Relaxed point defects in AlInAs2 (Pca21)

Each is one defect in a periodic cell, named by the atoms that it adds and removes. Nearby atoms may have rearranged, and its site needn't be the most stable one. Unless it was free, the lattice is the bulk crystal's, which may come from another functional.

One As vacancy (Al16As31In16, charge +3), relaxed in r2SCAN:
63
Lattice="7.1827 -8.3221 0 -7.1827 -8.3221 0 0 0 -13.6181" pbc="T T T"
As -0.617 -9.521 -11.192
As -4.303 -7.156 -11.174
As 2.933 -7.23 -11.182
As -0.642 -1.153 -11.188
As -0.514 -13.423 -11.003
As 3.028 -11.588 -11.026
As -4.101 -11.494 -11.022
Al 1.776 -13.527 -10.158
Al -1.763 -11.478 -10.211
In -5.412 -9.368 -10.151
In 1.795 -9.384 -10.157
In 5.427 -7.265 -10.198
In -2.054 -7.72 -10.046
Al 2.34 -5.225 -10.041
Al -2.081 -2.67 -10.033
As -1.866 -11.327 -7.772
As 1.709 -13.622 -7.739
As 1.701 -5.296 -7.748
As -1.845 -3.022 -7.691
As 1.878 -9.289 -7.551
As 5.453 -7.385 -7.573
As -5.299 -9.221 -7.547
As -1.709 -7.358 -7.517
Al 0.596 -15.591 -6.787
In 0.57 -11.453 -6.784
Al -2.968 -9.374 -6.78
Al 4.206 -9.345 -6.771
Al 0.649 -7.319 -6.806
In -3.051 -5.194 -6.784
In 4.206 -5.193 -6.8
In 0.637 -3.073 -6.792
As 0.67 -15.491 -4.337
As -2.934 -9.489 -4.33
As 4.257 -9.442 -4.325
As 0.671 -7.172 -4.347
As 0.534 -11.551 -4.16
As -3.063 -5.085 -4.156
As 4.137 -5.086 -4.18
As 0.534 -3.226 -4.168
In -1.812 -7.294 -3.461
Al 1.817 -5.195 -3.459
Al -1.802 -3.103 -3.456
Al 1.792 -13.519 -3.417
Al -1.783 -11.45 -3.416
In -5.401 -9.358 -3.412
In 1.79 -9.368 -3.422
In 5.398 -7.262 -3.411
As 1.848 -13.635 -0.964
As -1.728 -11.353 -0.967
As 1.92 -5.305 -0.981
As -1.765 -2.971 -0.977
As -5.466 -9.256 -0.767
As 1.721 -9.257 -0.78
As -1.902 -7.444 -0.775
As 5.309 -7.38 -0.774
In -0.611 -5.233 -0.545
In 2.963 -11.453 -0.059
In -4.175 -11.418 -0.054
In -0.598 -13.529 -0.022
Al -0.598 -9.39 -0.044
Al -4.233 -7.276 -0.029
Al 2.987 -7.305 -0.036
Al -0.612 -1.018 -0.044

One As vacancy (Al16As31In16, charge -3), loosely relaxed in r2SCAN:
63
Lattice="7.1827 -8.3221 0 -7.1827 -8.3221 0 0 0 -13.6181" pbc="T T T"
In -0.589 -13.514 -13.612
In -4.211 -11.485 -13.601
In 3.087 -11.466 -13.6
Al -0.636 -9.362 -13.602
Al -4.13 -7.272 -13.594
Al 2.932 -7.25 -13.596
Al -0.627 -1.042 -13.608
In -0.435 -5.127 -13.097
As -0.655 -9.571 -11.145
As -4.001 -7.132 -11.123
As 2.684 -7.011 -11.135
As -0.646 -1.062 -11.132
As -0.503 -13.422 -10.969
As 3.342 -11.631 -10.957
As 2.876 -3.38 -10.964
Al 0.763 -5.057 -10.377
Al 1.904 -13.535 -10.259
Al -1.899 -11.495 -10.272
In 1.905 -9.436 -10.316
In -5.268 -9.315 -10.304
In 5.242 -7.241 -10.279
In -1.281 -7.035 -10.306
Al -1.298 -3.311 -10.214
As 1.607 -5.318 -7.894
As 1.749 -13.642 -7.785
As -1.907 -11.356 -7.792
As -1.874 -2.998 -7.77
As -5.336 -9.278 -7.608
As 1.849 -9.261 -7.614
As -1.743 -7.434 -7.6
As 5.429 -7.386 -7.606
Al 0.598 -15.619 -6.853
In 0.575 -11.455 -6.865
In 4.069 -5.22 -6.905
Al -3.005 -9.371 -6.813
Al 4.18 -9.371 -6.816
Al 0.571 -7.278 -6.818
In -2.955 -5.227 -6.838
In 0.566 -3.16 -6.807
As 0.65 -15.5 -4.36
As -2.925 -9.462 -4.332
As 4.249 -9.475 -4.336
As 0.671 -7.186 -4.346
As 0.52 -11.555 -4.195
As -3.059 -5.098 -4.176
As 4.101 -5.085 -4.235
As 0.53 -3.223 -4.158
Al 1.794 -13.525 -3.41
Al -1.815 -11.457 -3.417
In -5.389 -9.363 -3.374
In 1.786 -9.373 -3.369
In 5.353 -7.263 -3.397
Al 1.797 -5.202 -3.411
Al -1.795 -3.126 -3.372
In -1.779 -7.272 -3.331
As 1.874 -13.636 -0.951
As -1.747 -11.339 -0.963
As 1.837 -5.313 -1.002
As -1.65 -3.071 -0.937
As 1.731 -9.293 -0.731
As -5.447 -9.237 -0.738
As 5.293 -7.376 -0.749
As -1.785 -7.296 -0.705

One As vacancy (Al16As31In16, charge +1), relaxed in r2SCAN:
63
Lattice="7.1827 -8.3221 0 -7.1827 -8.3221 0 0 0 -13.6181" pbc="T T T"
In -0.642 -5.398 -13.192
As -0.691 -9.437 -11.184
As 2.925 -7.258 -11.182
As -4.198 -7.134 -11.178
As -0.618 -1.093 -11.161
As -0.533 -13.396 -11.004
As 3.028 -11.588 -11.03
As -4.142 -11.538 -11.032
In -1.574 -6.96 -10.536
Al 1.786 -13.559 -10.206
Al -1.792 -11.426 -10.226
In 1.741 -9.414 -10.195
In -5.306 -9.318 -10.193
In 5.391 -7.231 -10.178
Al 2.082 -5.257 -10.157
Al -2.031 -2.717 -10.082
As 1.732 -13.622 -7.763
As -1.874 -11.327 -7.779
As -1.674 -7.319 -7.778
As 1.694 -5.295 -7.774
As -1.848 -3.018 -7.711
As 1.873 -9.27 -7.562
As -5.297 -9.218 -7.57
As 5.439 -7.377 -7.544
Al -2.931 -9.296 -6.887
Al 0.604 -15.584 -6.804
In 0.579 -11.452 -6.817
Al 4.199 -9.363 -6.754
Al 0.591 -7.294 -6.835
In -2.991 -5.245 -6.821
In 4.168 -5.178 -6.794
In 0.632 -3.078 -6.8
As -2.9 -9.443 -4.396
As 0.667 -7.185 -4.365
As 0.655 -15.501 -4.345
As 4.279 -9.516 -4.284
As 0.522 -11.57 -4.186
As -3.058 -5.104 -4.18
As 0.541 -3.233 -4.164
As 4.077 -5.098 -4.146
Al -1.806 -11.443 -3.45
Al 1.793 -13.533 -3.426
In -5.366 -9.36 -3.427
In 1.784 -9.384 -3.429
In -1.781 -7.269 -3.393
In 5.373 -7.281 -3.413
Al 1.745 -5.219 -3.36
Al -1.763 -3.186 -3.337
As 1.849 -13.648 -0.976
As -1.758 -11.381 -0.993
As 1.749 -5.351 -0.871
As -5.482 -9.277 -0.778
As 1.709 -9.288 -0.789
As -1.889 -7.442 -0.76
As 5.297 -7.421 -0.774
As -1.668 -3.17 -0.833
In -4.214 -11.481 -0.07
In 3.007 -11.459 -0.075
In -0.604 -13.554 -0.037
Al -0.63 -9.422 -0.028
Al -4.229 -7.303 -0.023
Al 2.964 -7.307 -0.045
Al -0.643 -1.086 -0.032

One As vacancy (Al16As31In16, charge -1), relaxed in r2SCAN:
63
Lattice="7.1827 -8.3221 0 -7.1827 -8.3221 0 0 0 -13.6181" pbc="T T T"
In -4.218 -11.453 -13.582
Al -0.655 -9.301 -13.593
Al -4.145 -7.237 -13.556
In -0.659 -4.826 -12.998
As 2.892 -7.277 -11.175
As -0.572 -1.05 -11.202
As 3.114 -11.622 -11.056
As -0.726 -9.58 -11.144
As -3.961 -7.148 -11.083
As -0.505 -13.44 -10.993
As 2.878 -3.447 -10.939
Al -1.652 -3.176 -10.592
In 1.774 -9.499 -10.258
In -5.223 -9.358 -10.253
Al 1.867 -13.599 -10.243
Al -1.896 -11.547 -10.214
In 5.374 -7.27 -10.22
In -1.178 -7.068 -10.232
Al 1.424 -5.538 -10.236
As -1.805 -3.108 -8.007
As 1.75 -13.651 -7.78
As 1.666 -5.366 -7.772
As -1.902 -11.376 -7.746
As -5.303 -9.278 -7.583
As 1.858 -9.299 -7.602
As -1.703 -7.436 -7.587
As 5.448 -7.406 -7.581
Al 4.227 -9.453 -6.94
In -2.947 -5.235 -6.863
In 0.574 -3.142 -6.854
Al 0.62 -15.627 -6.833
In 0.578 -11.486 -6.837
Al -2.974 -9.367 -6.78
Al 0.586 -7.326 -6.752
In 4.122 -5.233 -6.81
As 0.653 -15.497 -4.36
As 4.251 -9.485 -4.438
As -2.898 -9.406 -4.292
As 0.669 -7.171 -4.294
As 0.502 -11.569 -4.183
As -3.056 -5.073 -4.2
As 0.523 -3.206 -4.194
As 4.053 -5.071 -4.147
In 5.349 -7.273 -3.456
Al 1.796 -13.526 -3.424
Al -1.827 -11.43 -3.399
In -5.378 -9.351 -3.385
In 1.791 -9.389 -3.43
Al -1.801 -3.099 -3.428
In -1.767 -7.2 -3.265
Al 1.726 -5.177 -3.322
As 1.858 -13.632 -0.966
As -1.737 -2.93 -0.992
As -1.769 -11.286 -0.946
As 1.68 -9.244 -0.791
As 5.255 -7.309 -0.808
As 1.681 -5.256 -0.836
As -5.437 -9.205 -0.741
As -1.778 -7.175 -0.592
In 2.985 -11.413 -0.074
Al -0.633 -0.94 -0.056
In -0.605 -13.475 -0.026
Al 2.907 -7.245 -0.029

One As vacancy (Al16As31In16, charge +2, atomic moments summing to 0.4 μB), relaxed in r2SCAN:
63
Lattice="7.1827 -8.3221 0 -7.1827 -8.3221 0 0 0 -13.6181" pbc="T T T"
As -0.649 -9.499 -11.186
As -4.262 -7.151 -11.175
As 2.923 -7.247 -11.182
As -0.632 -1.126 -11.167
As -0.533 -13.411 -10.999
As 3.029 -11.598 -11.029
As -4.13 -11.524 -11.022
In -1.796 -7.314 -10.272
Al 1.773 -13.546 -10.186
Al -1.793 -11.458 -10.208
In 1.778 -9.408 -10.177
In -5.355 -9.348 -10.168
In 5.397 -7.253 -10.186
Al 2.165 -5.247 -10.109
Al -2.039 -2.737 -10.072
As 1.722 -13.626 -7.753
As -1.871 -11.331 -7.77
As 1.697 -5.301 -7.756
As -1.847 -3.029 -7.706
As 1.876 -9.28 -7.558
As -5.3 -9.225 -7.557
As -1.695 -7.35 -7.623
As 5.447 -7.383 -7.56
Al 0.601 -15.59 -6.797
In 0.577 -11.455 -6.803
Al 4.204 -9.359 -6.773
Al -2.955 -9.342 -6.83
Al 0.621 -7.308 -6.811
In -3.021 -5.223 -6.798
In 4.186 -5.189 -6.8
In 0.631 -3.082 -6.796
As -2.913 -9.461 -4.358
As 0.663 -15.493 -4.342
As 4.274 -9.479 -4.313
As 0.674 -7.177 -4.349
As 0.529 -11.557 -4.175
As -3.061 -5.091 -4.165
As 4.109 -5.088 -4.165
As 0.539 -3.227 -4.165
Al 1.791 -13.522 -3.422
Al -1.794 -11.443 -3.434
In -5.381 -9.355 -3.423
In 1.794 -9.376 -3.43
In -1.791 -7.271 -3.422
In 5.385 -7.269 -3.414
Al 1.782 -5.203 -3.414
Al -1.781 -3.143 -3.402
As 1.846 -13.638 -0.971
As -1.736 -11.359 -0.979
As 1.864 -5.317 -0.935
As -1.727 -3.04 -0.916
As -5.475 -9.263 -0.776
As 1.718 -9.265 -0.79
As -1.905 -7.457 -0.764
As 5.307 -7.394 -0.775
In 2.977 -11.452 -0.063
In -4.183 -11.436 -0.053
In -0.62 -5.289 -0.11
In -0.603 -13.536 -0.024
Al -0.603 -9.407 -0.029
Al -4.241 -7.285 -0.021
Al 2.981 -7.305 -0.038
Al -0.623 -1.038 -0.029

One As vacancy (Al16As31In16, charge -2, atomic moments summing to 0.4 μB), loosely relaxed in r2SCAN:
63
Lattice="7.1827 -8.3221 0 -7.1827 -8.3221 0 0 0 -13.6181" pbc="T T T"
In -4.227 -11.459 -13.584
Al -0.646 -9.34 -13.595
Al -4.153 -7.255 -13.571
Al 2.899 -7.241 -13.601
In -0.599 -4.974 -13.12
As -0.614 -1.063 -11.167
As -0.662 -9.597 -11.144
As -3.975 -7.139 -11.103
As 2.736 -7.086 -11.133
As -0.494 -13.434 -10.975
As 3.305 -11.638 -10.996
As 2.881 -3.381 -10.946
Al -1.323 -3.35 -10.453
Al 1.907 -13.554 -10.252
In 1.879 -9.47 -10.29
In -5.256 -9.314 -10.273
In 5.288 -7.251 -10.256
In -1.229 -7.074 -10.278
Al 1.057 -5.239 -10.281
Al -1.89 -11.522 -10.241
As -1.82 -3.069 -7.906
As 1.755 -13.645 -7.782
As -1.898 -11.369 -7.767
As 1.634 -5.334 -7.814
As -5.318 -9.277 -7.59
As 1.865 -9.283 -7.61
As -1.719 -7.444 -7.597
As 5.44 -7.395 -7.598
In 0.584 -11.47 -6.85
Al 4.218 -9.426 -6.891
In -2.94 -5.233 -6.853
In 4.099 -5.228 -6.858
Al 0.612 -15.62 -6.843
Al -2.988 -9.371 -6.797
Al 0.582 -7.308 -6.79
In 0.567 -3.144 -6.813
As 0.647 -15.491 -4.358
As 4.251 -9.483 -4.396
As -2.92 -9.441 -4.314
As 0.668 -7.182 -4.32
As 0.507 -11.561 -4.185
As -3.056 -5.089 -4.19
As 4.069 -5.082 -4.187
As 0.522 -3.21 -4.165
Al 1.795 -13.521 -3.416
Al -1.827 -11.446 -3.406
In 1.793 -9.384 -3.398
In -5.39 -9.35 -3.379
In 5.346 -7.272 -3.423
Al 1.752 -5.189 -3.364
Al -1.805 -3.113 -3.406
In -1.778 -7.245 -3.309
As 1.858 -13.632 -0.956
As -1.77 -11.315 -0.952
As -1.72 -2.976 -0.975
As 1.742 -5.279 -0.911
As 1.702 -9.268 -0.756
As 5.255 -7.338 -0.77
As -5.455 -9.217 -0.74
As -1.8 -7.254 -0.66
In -0.606 -13.495 -0.005
In 3.024 -11.442 -0.007
Al -0.638 -0.982 -0.018

One As vacancy (Al16As31In16, charge -4, atomic moments summing to 0.4 μB), relaxed in r2SCAN:
63
Lattice="7.1827 -8.3221 0 -7.1827 -8.3221 0 0 0 -13.6181" pbc="T T T"
In -0.585 -13.514 -13.6
In -4.201 -11.49 -13.597
In 3.077 -11.459 -13.574
Al -0.644 -9.332 -13.573
Al -4.155 -7.28 -13.592
Al 2.938 -7.243 -13.584
Al -0.629 -1.075 -13.604
In -0.493 -5.121 -12.979
As -0.719 -9.418 -11.113
As -4.122 -7.157 -11.13
As 2.748 -7.026 -11.121
As -0.696 -1.232 -11.14
As -0.535 -13.413 -10.958
As -4.225 -11.636 -10.96
As 3.261 -11.599 -10.936
In -1.391 -6.753 -10.359
Al 0.999 -5.044 -10.393
Al 1.847 -13.527 -10.281
Al -1.85 -11.426 -10.28
In 1.829 -9.404 -10.325
In -5.359 -9.333 -10.309
In 5.299 -7.322 -10.313
Al -1.342 -3.59 -10.31
As 1.657 -5.326 -7.865
As 1.743 -13.643 -7.788
As -1.887 -11.355 -7.789
As -1.87 -3.037 -7.827
As -5.328 -9.286 -7.605
As 1.862 -9.253 -7.615
As -1.728 -7.418 -7.629
As 5.451 -7.402 -7.62
Al 0.607 -15.626 -6.852
In 0.59 -11.447 -6.865
In 4.106 -5.233 -6.887
Al -2.983 -9.357 -6.832
Al 4.205 -9.398 -6.847
Al 0.579 -7.278 -6.817
In -2.955 -5.232 -6.836
In 0.558 -3.17 -6.831
As 0.667 -15.5 -4.358
As 4.259 -9.479 -4.354
As -2.92 -9.466 -4.346
As 0.676 -7.173 -4.339
As 0.531 -11.55 -4.19
As -3.055 -5.099 -4.176
As 4.122 -5.084 -4.208
As 0.531 -3.232 -4.173
Al 1.803 -13.519 -3.406
Al -1.801 -11.447 -3.402
In -5.383 -9.376 -3.382
In 1.798 -9.364 -3.367
In 5.371 -7.275 -3.391
Al 1.809 -5.196 -3.383
Al -1.794 -3.128 -3.371
In -1.78 -7.276 -3.324
As 1.872 -13.631 -0.953
As 1.798 -5.311 -0.966
As -1.731 -11.325 -0.948
As -1.665 -3.089 -0.943
As -5.452 -9.252 -0.748
As 1.726 -9.282 -0.729
As 5.304 -7.386 -0.743
As -1.803 -7.282 -0.706

One Al vacancy (Al15As32In16, charge -3), relaxed in r2SCAN:
63
Lattice="7.1827 -8.3221 0 -7.1827 -8.3221 0 0 0 -13.6181" pbc="T T T"
In -4.187 -11.438 -13.594
Al -0.615 -9.367 -13.584
Al 2.972 -7.294 -13.595
In -0.599 -5.195 -13.588
Al -0.62 -1.032 -13.583
In -0.596 -13.505 -13.454
In 3.015 -11.459 -13.479
Al -4.194 -7.279 -13.493
As -0.641 -9.505 -11.123
As 2.893 -7.194 -11.133
As -4.349 -6.932 -11.077
As -0.645 -1.104 -11.121
As -4.151 -11.534 -10.959
As -0.558 -5.082 -10.95
As -0.325 -13.392 -10.865
As 3 -11.776 -10.898
Al -1.787 -11.551 -10.281
In 1.895 -9.505 -10.273
In -5.299 -9.229 -10.298
In -1.893 -7.319 -10.3
In 5.417 -7.154 -10.279
Al -1.872 -3.074 -10.282
Al 1.774 -5.202 -10.243
As 1.712 -13.661 -8
As -1.844 -11.328 -7.79
As 1.73 -5.318 -7.773
As -1.881 -3.036 -7.785
As 1.856 -9.297 -7.593
As -5.317 -9.229 -7.603
As -1.728 -7.376 -7.611
As 5.484 -7.401 -7.597
In 0.647 -11.581 -6.86
In -3.136 -5.223 -6.864
In 4.211 -5.206 -6.857
In 0.585 -3.103 -6.868
Al 0.662 -15.516 -6.822
Al -2.975 -9.362 -6.844
Al 4.202 -9.368 -6.842
Al 0.605 -7.316 -6.847
As -2.92 -9.472 -4.352
As 4.267 -9.473 -4.351
As 0.675 -7.177 -4.358
As 0.673 -15.487 -4.328
As 0.531 -11.565 -4.18
As -3.069 -5.078 -4.179
As 4.122 -5.084 -4.188
As 0.531 -3.232 -4.198
Al -1.788 -11.444 -3.393
In -5.392 -9.363 -3.385
In 1.793 -9.383 -3.393
In -1.801 -7.264 -3.397
In 5.392 -7.273 -3.381
Al 1.796 -5.197 -3.409
Al -1.791 -3.129 -3.394
Al 1.799 -13.518 -3.348
As 1.861 -5.313 -0.952
As 1.855 -13.637 -0.91
As -1.729 -11.346 -0.941
As -1.737 -3.006 -0.943
As 1.727 -9.279 -0.752
As -1.869 -7.388 -0.759
As -5.459 -9.241 -0.746
As 5.316 -7.364 -0.745

One Al vacancy (Al15As32In16, charge -2, atomic moments summing to 0.5 μB), relaxed in r2SCAN:
63
Lattice="7.1827 -8.3221 0 -7.1827 -8.3221 0 0 0 -13.6181" pbc="T T T"
In -0.539 -13.511 -13.55
In -4.179 -11.447 -13.605
Al -0.611 -9.352 -13.59
Al 2.983 -7.281 -13.598
In -0.603 -5.196 -13.601
Al -0.615 -1.048 -13.596
In 3.016 -11.439 -13.497
Al -4.201 -7.295 -13.513
As -0.627 -9.434 -11.121
As 2.946 -7.171 -11.13
As -4.389 -6.953 -11.097
As -0.623 -1.173 -11.131
As -4.089 -11.57 -10.966
As -0.549 -5.082 -10.96
As -0.426 -13.409 -10.915
As 2.954 -11.768 -10.917
In 1.92 -9.471 -10.259
In -5.265 -9.267 -10.289
In -1.914 -7.276 -10.269
Al -1.892 -3.106 -10.266
Al -1.736 -11.442 -10.208
In 5.457 -7.27 -10.221
Al 1.794 -5.205 -10.218
As 1.669 -13.657 -8.01
As 1.723 -5.318 -7.761
As -1.897 -3.033 -7.783
As -1.84 -11.32 -7.746
As 1.847 -9.291 -7.589
As -5.325 -9.238 -7.604
As -1.747 -7.37 -7.601
As 5.48 -7.405 -7.566
In -3.156 -5.215 -6.884
In 0.573 -3.106 -6.862
Al 0.66 -15.523 -6.815
In 0.654 -11.574 -6.837
Al -2.99 -9.355 -6.826
Al 4.187 -9.371 -6.829
Al 0.594 -7.312 -6.84
In 4.201 -5.206 -6.845
As 0.664 -7.174 -4.357
As 0.674 -15.492 -4.328
As -2.924 -9.472 -4.342
As 4.262 -9.469 -4.343
As 0.533 -11.558 -4.169
As -3.076 -5.079 -4.203
As 4.121 -5.082 -4.181
As 0.525 -3.236 -4.2
Al 1.8 -13.518 -3.374
Al -1.785 -11.443 -3.394
In -5.397 -9.371 -3.392
In 1.789 -9.371 -3.393
In -1.811 -7.258 -3.404
In 5.394 -7.271 -3.386
Al 1.791 -5.198 -3.413
Al -1.799 -3.131 -3.408
As 1.859 -5.313 -0.953
As -1.742 -3.01 -0.954
As 1.898 -13.634 -0.937
As -1.719 -11.34 -0.935
As -5.457 -9.256 -0.753
As 1.731 -9.263 -0.751
As -1.876 -7.386 -0.761
As 5.329 -7.371 -0.742

One In vacancy (Al16As32In15, charge -3), relaxed in r2SCAN:
63
Lattice="7.1827 -8.3221 0 -7.1827 -8.3221 0 0 0 -13.6181" pbc="T T T"
As -0.695 -9.438 -11.168
As -4.244 -7.17 -11.176
As 2.896 -7.138 -11.179
As -0.52 -5.053 -11.247
As -0.69 -1.17 -11.176
As -0.536 -13.4 -10.995
As -4.134 -11.574 -11.012
As 3.088 -11.553 -11.009
Al 1.807 -13.517 -10.257
In -5.387 -9.369 -10.268
In 1.795 -9.371 -10.273
In 5.369 -7.29 -10.261
In -1.723 -7.14 -10.276
Al -1.814 -11.425 -10.248
Al 1.675 -5.183 -10.246
Al -1.739 -3.225 -10.235
As 1.745 -13.634 -7.779
As -1.86 -11.329 -7.776
As 1.734 -5.314 -7.768
As -1.862 -3.004 -7.764
As -5.313 -9.266 -7.595
As 1.866 -9.246 -7.597
As -1.716 -7.385 -7.599
As 5.466 -7.384 -7.595
Al 0.622 -15.611 -6.809
In 0.602 -11.446 -6.814
Al -2.972 -9.351 -6.8
Al 4.203 -9.361 -6.802
Al 0.607 -7.278 -6.779
In -2.978 -5.201 -6.781
In 4.182 -5.199 -6.803
In 0.591 -3.137 -6.782
As 0.673 -15.498 -4.335
As 4.258 -9.472 -4.334
As -2.909 -9.442 -4.329
As 0.65 -7.148 -4.316
As 0.536 -11.546 -4.165
As 4.116 -5.078 -4.164
As -3.041 -5.074 -4.144
As 0.524 -3.25 -4.146
Al 1.813 -13.519 -3.387
Al -1.799 -11.435 -3.389
In -5.385 -9.389 -3.367
In 1.787 -9.336 -3.362
In 5.376 -7.271 -3.375
Al 1.809 -5.208 -3.275
Al -1.796 -3.094 -3.275
In -1.798 -7.265 -3.223
As 1.879 -13.642 -0.937
As -1.756 -11.318 -0.938
As 1.567 -5.337 -0.873
As -1.582 -3.257 -0.872
As -5.48 -9.275 -0.734
As 1.703 -9.267 -0.727
As 5.301 -7.402 -0.74
As -1.754 -7.149 -0.63
In -4.271 -11.577 -0.086
In 3.134 -11.433 -0.083
Al -0.698 -9.264 -0.051
Al -4.11 -7.323 -0.059
Al 2.915 -7.189 -0.079
Al -0.685 -1.146 -0.071
In -0.597 -13.517 -0.045

One In vacancy (Al16As32In15, charge -2, atomic moments summing to 0.5 μB), relaxed in r2SCAN:
63
Lattice="7.1827 -8.3221 0 -7.1827 -8.3221 0 0 0 -13.6181" pbc="T T T"
As -0.517 -5.052 -11.276
As -0.697 -9.442 -11.162
As -4.227 -7.163 -11.166
As -0.687 -1.161 -11.17
As 2.886 -7.144 -11.138
As -0.532 -13.401 -10.982
As -4.142 -11.571 -10.983
As 3.099 -11.557 -10.998
In -5.385 -9.353 -10.26
In 1.788 -9.387 -10.258
In -1.707 -7.135 -10.274
Al 1.814 -13.517 -10.246
Al -1.809 -11.427 -10.238
In 5.375 -7.287 -10.246
Al 1.66 -5.181 -10.235
Al -1.723 -3.224 -10.237
As 1.745 -13.633 -7.773
As -1.868 -11.335 -7.769
As 1.725 -5.314 -7.766
As -1.864 -3.006 -7.771
As -5.315 -9.255 -7.594
As 1.862 -9.256 -7.593
As -1.719 -7.385 -7.604
As 5.459 -7.382 -7.586
Al 0.616 -15.605 -6.808
In 0.594 -11.451 -6.813
Al 4.202 -9.365 -6.809
Al -2.974 -9.35 -6.809
Al 0.602 -7.286 -6.798
In -2.977 -5.202 -6.787
In 4.168 -5.201 -6.806
In 0.589 -3.126 -6.809
As 0.663 -15.49 -4.333
As 4.252 -9.477 -4.338
As -2.914 -9.446 -4.336
As 0.636 -7.177 -4.334
As 0.521 -11.555 -4.162
As 4.098 -5.084 -4.154
As 0.512 -3.217 -4.173
As -3.041 -5.079 -4.146
Al 1.813 -13.517 -3.392
Al -1.815 -11.437 -3.392
In -5.381 -9.371 -3.378
In 1.788 -9.355 -3.373
In 5.366 -7.278 -3.386
Al 1.755 -5.2 -3.385
Al -1.796 -3.097 -3.297
In -1.803 -7.274 -3.245
As 1.885 -13.645 -0.94
As -1.783 -11.349 -0.937
As 1.702 -5.319 -0.939
As -1.536 -3.218 -0.89
As 1.707 -9.339 -0.732
As -5.476 -9.206 -0.742
As 5.259 -7.37 -0.746
As -1.695 -7.169 -0.65
In 3.167 -11.483 -0.051
Al -0.687 -1.101 -0.05
In -0.595 -13.521 -0.019
In -4.291 -11.477 -0.023
Al -0.703 -9.308 -0.037
Al -4.075 -7.283 -0.031
Al 2.872 -7.285 -0.001

One interstitial As atom (Al16As33In16, charge +1), relaxed in r2SCAN:
65
Lattice="7.1827 -8.3221 0 -7.1827 -8.3221 0 0 0 -13.6181" pbc="T T T"
Al -0.583 -9.392 -13.566
Al 3.008 -7.308 -13.616
In -0.471 -5.132 -13.605
Al -0.629 -1.061 -13.611
As -3.027 -6.242 -11.951
As -5.179 -7.267 -11.477
As 2.966 -7.198 -11.157
As -0.518 -9.505 -11.117
As -0.695 -1.161 -11.144
As -0.64 -13.328 -10.982
As 3.116 -11.64 -10.992
As -4.038 -11.524 -11.006
As -0.266 -4.947 -10.956
Al 1.655 -13.474 -10.228
Al -1.786 -11.359 -10.164
In 1.93 -9.404 -10.162
In 5.414 -7.268 -10.219
In -1.36 -7.239 -10.171
Al 1.991 -5.181 -10.178
Al -1.747 -3.145 -10.198
In -5.414 -9.501 -10.139
As 1.757 -13.65 -7.789
As -1.836 -3.006 -7.758
As -1.845 -11.322 -7.73
As 1.793 -5.326 -7.741
As -1.689 -7.367 -7.577
As 5.485 -7.384 -7.586
As -5.282 -9.272 -7.536
As 1.91 -9.258 -7.538
Al 0.623 -15.614 -6.829
In 0.623 -11.451 -6.848
Al 4.246 -9.357 -6.793
Al -2.936 -9.348 -6.795
Al 0.639 -7.283 -6.783
In -2.973 -5.185 -6.834
In 4.236 -5.207 -6.789
In 0.621 -3.159 -6.83
As 0.67 -15.498 -4.372
As 4.281 -9.454 -4.33
As -2.907 -9.439 -4.316
As 0.667 -7.182 -4.296
As 0.52 -11.519 -4.222
As -3.081 -5.053 -4.185
As 4.147 -5.08 -4.16
As 0.524 -3.275 -4.202
Al 1.756 -13.486 -3.497
In -5.413 -9.403 -3.506
Al -1.783 -11.427 -3.412
In 1.814 -9.382 -3.399
In 5.407 -7.267 -3.392
In -1.831 -7.214 -3.386
Al 1.826 -5.201 -3.418
Al -1.786 -3.112 -3.412
As 1.77 -13.548 -1.071
As -1.716 -11.31 -0.963
As 1.932 -5.329 -0.974
As -1.733 -3.037 -0.958
As -5.519 -9.39 -0.881
As 1.731 -9.262 -0.761
As 5.336 -7.394 -0.757
As -1.91 -7.374 -0.571
Al -4.499 -7.304 -0.254
In -0.629 -13.507 -0.001
In -4.144 -11.459 -0.022
In 3.003 -11.465 -0.017

One interstitial As atom (Al16As33In16, charge +3), loosely relaxed in r2SCAN:
65
Lattice="7.1827 -8.3221 0 -7.1827 -8.3221 0 0 0 -13.6181" pbc="T T T"
In -0.612 -13.521 -13.592
Al -0.636 -9.341 -13.615
As -2.988 -5.305 -12.369
As -0.684 -9.535 -11.167
As -4.289 -7.163 -11.156
As 2.936 -7.21 -11.181
As -0.666 -1.107 -11.16
As -0.573 -13.421 -10.967
As -4.126 -11.594 -11.025
As 3.073 -11.597 -11.01
As -0.631 -5.11 -11.027
Al -1.821 -11.481 -10.174
In 1.726 -9.297 -10.159
In 5.384 -7.275 -10.154
Al 1.837 -5.254 -10.225
Al -1.773 -3.063 -10.164
Al 1.707 -13.52 -10.148
In -5.462 -9.558 -10.105
In -1.765 -7.403 -10.105
As 1.707 -5.312 -7.794
As 1.738 -13.631 -7.73
As -1.869 -11.334 -7.748
As -1.861 -3.009 -7.741
As 1.877 -9.293 -7.546
As -5.303 -9.246 -7.525
As -1.731 -7.379 -7.514
As 5.461 -7.385 -7.546
Al 0.607 -15.589 -6.786
In 0.577 -11.472 -6.792
Al -2.962 -9.376 -6.777
Al 4.222 -9.362 -6.791
Al 0.618 -7.291 -6.825
In -2.998 -5.183 -6.802
In 4.18 -5.201 -6.839
In 0.586 -3.136 -6.807
As 0.667 -7.168 -4.359
As 0.678 -15.485 -4.321
As -2.906 -9.463 -4.315
As 4.275 -9.46 -4.329
As 0.541 -11.561 -4.155
As -3.057 -5.071 -4.172
As 4.141 -5.081 -4.21
As 0.527 -3.241 -4.176
In -5.39 -9.378 -3.473
In 1.795 -9.362 -3.481
Al 1.828 -5.194 -3.487
Al 1.822 -13.517 -3.414
Al -1.785 -11.448 -3.427
In 5.387 -7.26 -3.426
In -1.804 -7.245 -3.442
Al -1.796 -3.119 -3.419
As -1.681 -11.324 -0.975
As 2.02 -5.29 -1.036
As 1.866 -13.611 -0.905
As -1.763 -3.016 -0.934
As -5.502 -9.35 -0.828
As 1.656 -9.115 -0.839
As 5.35 -7.389 -0.781
As -1.892 -7.342 -0.731
In -0.374 -5.159 -0.158
In 2.885 -11.251 -0.116
Al -4.31 -7.403 -0.087
In -4.111 -11.42 -0.036
Al 3.038 -7.269 -0.017
Al -0.62 -1.043 -0.004
